Relaxed surfaces of GeS3Sc4 (C2/m)

Miller indices refer to the conventional cell with roughly a = 12.4 Å, b = 3.7 Å, c = 6.5 Å, beta = 100.0°. A slab's termination, or an adsorbate's site, needn't be the most stable one. Unless it was free, the lattice is the bulk crystal's, which may come from another functional.

A (31-1) slab (4 Ge, 12 S and 16 Sc atoms), relaxed in r2SCAN+rVV10:
32
Lattice="7.4729 0 0 3.7438 7.4611 0 0 0 22.8474" pbc="T T F"
Ge 3.762 7.451 7.187
S 3.722 3.722 7.388
S 7.498 3.768 7.408
S 7.47 7.447 7.436
Sc 5.614 1.854 7.572
Sc 5.596 5.606 7.648
Sc 9.368 5.634 7.648
Sc 1.856 1.84 7.653
Sc 3.737 0.013 10.118
S 1.873 1.867 10.139
Ge 5.615 1.865 10.125
Sc 3.739 3.738 10.088
Sc 7.483 3.722 10.125
S 5.628 5.606 10.135
Sc 3.755 7.452 10.076
S 9.338 5.588 10.152
S 0.027 0.007 12.696
Sc 1.882 1.872 12.722
Ge 3.75 3.73 12.722
S 7.493 3.728 12.708
Sc 5.628 5.582 12.73
S 7.481 7.45 12.712
Sc 5.627 1.857 12.759
Sc 9.354 5.604 12.772
Sc 7.509 3.754 15.195
Sc 3.741 7.422 15.199
Sc 7.513 7.45 15.2
Sc 3.751 3.741 15.276
S 1.867 1.827 15.44
S 5.639 5.609 15.412
S 5.644 1.873 15.46
Ge 9.347 5.605 15.661

A (101) slab (4 Ge, 12 S and 16 Sc atoms), relaxed in r2SCAN+rVV10:
32
Lattice="3.7284 0 0 0 14.9398 0 0 0 22.8623" pbc="T T F"
Ge 0 3.747 7.272
S 0 7.556 7.387
S 0 11.19 7.368
S 0 14.903 7.403
Sc 1.864 1.878 7.624
Sc 1.864 5.629 7.596
Sc 1.864 13.057 7.644
Sc 1.864 9.364 7.697
Sc 0 3.773 10.05
Sc 0 0.022 10.144
S 1.864 5.623 10.114
Sc 0 7.475 10.074
S 1.864 9.332 10.147
Sc 0 11.197 10.132
S 1.864 1.903 10.174
Ge 1.864 13.084 10.164
S 0 0.021 12.748
S 0 3.741 12.689
Sc 1.864 5.621 12.718
Ge 0 7.499 12.698
Sc 1.864 9.386 12.731
S 0 11.251 12.715
Sc 1.864 1.871 12.812
Sc 1.864 13.109 12.789
Sc 0 3.766 15.239
Sc 0 7.526 15.218
Sc 0 11.219 15.165
Sc 0 0.015 15.266
S 1.864 5.681 15.46
S 1.864 9.393 15.494
S 1.864 13.027 15.475
Ge 1.864 1.897 15.591

A (203) slab (12 Ge, 36 S and 48 Sc atoms), relaxed in r2SCAN+rVV10:
96
Lattice="7.4568 0 0 1.8642 20.7054 0 0 0 26.3347" pbc="T T F"
S 1.865 1.844 7.31
Sc 3.597 3.554 7.842
Sc 7.59 3.554 7.841
S 5.593 5.244 7.817
S 1.865 5.376 7.917
Ge 1.864 9.028 8.211
Ge 5.593 9.043 8.222
Sc 3.754 7.167 8.313
Sc 7.432 7.167 8.313
Sc 3.724 10.836 8.79
Sc 7.461 10.837 8.791
S 5.593 12.748 8.82
S 1.864 12.75 8.816
S 1.865 16.327 9.243
S 5.592 16.327 9.245
Sc 3.729 14.487 9.348
Sc 7.456 14.488 9.35
Sc 3.728 18.137 9.742
S 1.856 19.98 9.744
S 5.601 19.98 9.744
Sc 7.457 18.128 9.752
Sc 1.864 1.167 9.851
Sc 5.592 1.086 10.214
Ge 3.747 3.009 10.317
Ge 7.438 3.009 10.316
Sc 1.864 4.904 10.614
Sc 5.593 4.927 10.583
S 3.73 6.791 10.822
S 7.455 6.791 10.822
Sc 1.864 8.658 10.976
Sc 5.593 8.659 10.984
S 3.73 10.474 11.284
S 7.456 10.474 11.285
Sc 1.864 12.312 11.472
Sc 5.594 12.306 11.476
S 3.729 14.137 11.776
S 7.457 14.136 11.776
Sc 1.863 15.982 11.991
Sc 5.593 15.982 11.991
Ge 3.728 17.841 12.249
Ge 7.457 17.845 12.258
Sc 1.873 19.703 12.473
Sc 5.583 19.703 12.474
S 1.864 0.86 12.688
S 5.592 0.852 12.747
Sc 3.719 2.725 12.945
Sc 7.465 2.725 12.945
S 1.864 4.563 13.181
S 5.593 4.564 13.154
Sc 3.737 6.402 13.389
Sc 7.449 6.402 13.389
S 1.865 8.275 13.588
S 5.593 8.267 13.647
Sc 3.738 10.129 13.861
Sc 7.448 10.129 13.861
Ge 1.864 11.987 14.077
Ge 5.593 11.991 14.086
Sc 3.728 13.85 14.343
Sc 7.458 13.85 14.344
S 1.864 15.696 14.559
S 5.592 15.696 14.559
Sc 3.727 17.526 14.859
Sc 7.457 17.52 14.862
S 1.865 19.358 15.05
S 5.591 19.358 15.051
Sc 1.864 0.468 15.35
Sc 5.593 0.469 15.359
S 3.727 2.335 15.513
S 7.459 2.335 15.513
Sc 5.593 4.222 15.721
Sc 1.864 4.199 15.752
Ge 3.71 6.118 16.018
Ge 7.475 6.118 16.018
Sc 1.864 8.04 16.121
Sc 5.593 7.959 16.483
S 3.72 9.852 16.591
S 7.465 9.852 16.59
Sc 1.864 11.704 16.582
Sc 5.593 11.695 16.593
Sc 1.865 15.344 16.985
Sc 5.592 15.345 16.986
S 3.729 13.505 17.09
S 7.456 13.505 17.091
S 3.728 17.084 17.514
S 7.457 17.082 17.519
Sc 1.86 18.995 17.544
Sc 5.597 18.996 17.545
Sc 3.703 1.959 18.022
Sc 7.482 1.96 18.021
Ge 1.864 0.084 18.113
Ge 5.593 0.099 18.124
S 5.592 3.75 18.417
S 1.864 3.883 18.517
Sc 3.86 5.573 18.493
Sc 7.324 5.573 18.493
S 5.592 7.283 19.024

A (203) slab (6 Ge, 18 S and 24 Sc atoms), relaxed in r2SCAN+rVV10 with the first 18 atoms held:
48
Lattice="3.7284 0 0 1.8642 20.7054 0 0 0 26.085" pbc="T T F"
Sc 1.864 8.623 11.012
S 3.728 10.451 11.262
Sc 1.864 12.279 11.511
S 3.728 14.14 11.717
Sc 1.864 16.002 11.974
Ge 3.728 17.86 12.214
Sc 1.864 19.718 12.455
S 1.864 0.875 12.712
Sc 3.728 2.735 12.918
S 1.864 4.563 13.167
Sc 3.728 6.392 13.417
S 1.864 8.252 13.622
Sc 3.728 10.114 13.88
Ge 1.864 11.972 14.12
Sc 3.728 13.83 14.361
S 1.864 15.692 14.618
Sc 3.728 17.553 14.823
S 1.864 19.381 15.073
S 1.864 1.742 7.392
Sc 3.728 3.352 7.778
S 1.864 5.285 7.886
Ge 1.864 9 8.237
Sc 3.728 7.119 8.305
Sc 3.728 10.811 8.779
S 1.864 12.724 8.828
S 1.865 16.322 9.223
Sc 3.729 14.489 9.305
Sc 3.729 18.134 9.707
S 1.865 19.968 9.753
Sc 1.864 1.145 9.865
Ge 3.728 3.018 10.321
Sc 1.864 4.903 10.583
S 3.728 6.768 10.827
Sc 1.864 0.483 15.36
S 3.729 2.343 15.504
Sc 1.864 4.214 15.749
Ge 3.728 6.114 16.045
Sc 1.864 8.008 16.222
S 3.728 9.842 16.615
Sc 1.864 11.688 16.622
Sc 1.864 15.342 17.03
S 3.728 13.502 17.119
S 3.728 17.096 17.512
Sc 1.864 19.008 17.563
Sc 3.728 1.97 18.019
Ge 1.864 0.101 18.126
S 1.864 3.824 18.461
Sc 3.728 5.553 18.506

A (51-2) slab (12 Ge, 36 S and 48 Sc atoms), relaxed in r2SCAN+rVV10:
96
Lattice="9.8766 0 0 4.2579 16.1434 0 0 0 25.9729" pbc="T T F"
S 13.187 13.629 7.445
Sc 9.496 3.308 7.771
Sc 11.751 11.6 7.817
S 8.267 1.204 7.903
S 10.453 9.291 7.911
Ge 7.605 4.977 8.053
Ge 9.65 12.993 8.154
Sc 11.287 15.077 8.26
Sc 9.03 7.216 8.386
S 4.89 0.447 8.743
Sc 6.307 2.695 8.79
S 6.984 8.543 8.819
Sc 8.454 10.733 8.83
S 4.208 4.105 9.266
Sc 5.648 6.291 9.27
S 6.34 12.135 9.292
Sc 7.748 14.365 9.258
Sc 2.886 1.827 9.624
S 3.52 7.68 9.739
Sc 4.98 9.895 9.687
S 5.638 15.762 9.712
Sc 4.22 13.513 9.821
Ge 10.592 3.286 10.083
Sc 2.216 5.476 10.162
Ge 12.688 11.315 10.206
Sc 9.177 1.053 10.419
Sc 11.303 9.093 10.445
S 9.895 6.9 10.712
S 12.009 14.969 10.667
Sc 8.442 4.693 10.864
Sc 10.545 12.748 10.914
S 7.048 2.464 11.153
S 9.185 10.523 11.206
Sc 5.62 0.244 11.332
Sc 7.766 8.309 11.39
S 6.342 6.079 11.644
S 8.457 14.155 11.632
Sc 4.935 3.876 11.856
Sc 7.055 11.944 11.864
Ge 3.513 1.661 12.072
Ge 5.645 9.73 12.13
Sc 4.239 7.514 12.342
Sc 6.348 15.594 12.282
S 4.942 13.38 12.49
S 2.833 5.306 12.587
Sc 1.374 3.07 12.733
Sc 3.504 11.145 12.782
S 9.853 0.86 12.964
S 11.992 8.923 13.009
Sc 10.594 6.713 13.24
Sc 12.721 14.782 13.191
S 9.135 4.477 13.386
S 11.284 12.547 13.482
Sc 7.729 2.269 13.631
Sc 9.877 10.333 13.691
Ge 6.322 0.053 13.843
Ge 8.455 8.122 13.901
Sc 7.033 5.907 14.117
Sc 9.171 13.983 14.109
S 5.626 3.704 14.329
S 7.769 11.771 14.341
Sc 4.202 1.474 14.583
Sc 6.348 9.539 14.641
S 4.92 7.319 14.819
S 7.041 15.404 14.767
Sc 3.526 5.09 15.109
Sc 5.68 13.179 15.059
S 2.073 2.884 15.261
S 4.216 10.958 15.306
Sc 0.665 0.69 15.528
Sc 2.791 8.73 15.554
Sc 9.752 4.307 15.811
Ge 13.415 14.612 15.766
Ge 11.252 6.498 15.89
S 8.448 2.104 16.234
Sc 12.006 12.414 16.152
Sc 9.082 7.957 16.349
S 10.588 10.165 16.261
Sc 11.245 16.031 16.286
Sc 6.32 3.492 16.703
S 7.76 5.679 16.707
Sc 8.477 11.562 16.715
S 9.886 13.792 16.681
Sc 7.771 15.193 17.143
S 4.984 1.24 17.154
Sc 5.661 7.089 17.183
S 7.078 9.336 17.23
Sc 2.938 2.567 17.587
Sc 4.939 10.85 17.712
Ge 6.576 12.934 17.818
Ge 4.363 4.807 17.92
S 1.515 0.492 18.062
S 3.701 8.58 18.07
Sc 2.472 6.475 18.201
Sc 4.475 14.327 18.155
S 12.915 12.297 18.528

A (51-2) slab (6 Ge, 18 S and 24 Sc atoms), relaxed in r2SCAN+rVV10 with the first 18 atoms held:
48
Lattice="8.3477 0 0 -2.5188 9.55 0 0 0 25.7476" pbc="T T F"
Sc 1.668 6.982 10.916
S 4.174 6.183 11.141
Sc 6.679 5.384 11.366
S 0.852 4.564 11.62
Sc 3.362 3.781 11.815
Ge 5.849 2.973 12.064
Sc -0.011 2.165 12.312
S 2.499 1.382 12.508
Sc 5.019 0.563 12.761
S 5.006 9.314 12.986
Sc -0.836 8.514 13.212
S 1.684 7.695 13.465
Sc 4.195 6.912 13.661
Ge 6.682 6.104 13.909
Sc 0.821 5.296 14.158
S 3.332 4.513 14.353
Sc 5.852 3.694 14.607
S 0.01 2.894 14.832
S 0.117 9.3 7.455
Sc 2.45 8.421 7.798
S 4.989 7.745 7.912
Ge 1.629 6.042 8.155
Sc -0.827 7.108 8.255
S 6.67 4.634 8.759
Sc 4.15 5.461 8.766
Sc 0.818 3.837 9.245
S 3.335 3.049 9.26
Sc 5.858 2.321 9.624
S 0.014 1.444 9.734
Sc 2.538 0.646 9.831
Ge 2.514 9.409 10.182
Sc 5.004 8.603 10.426
S -0.844 7.801 10.678
Sc 2.513 2.13 15.097
S 5.026 1.283 15.277
Sc 7.527 0.476 15.54
Sc 1.684 8.36 15.875
Ge -0.817 9.245 15.852
Sc -1.668 6.793 16.345
S 4.157 7.645 16.269
Sc 3.343 5.23 16.731
S 0.864 6.069 16.737
Sc 0.035 3.677 17.192
S 5.871 4.512 17.19
Sc 5.055 2.208 17.6
Ge 2.55 3.005 17.93
S 7.412 1.373 18.09
Sc 1.443 0.733 18.18
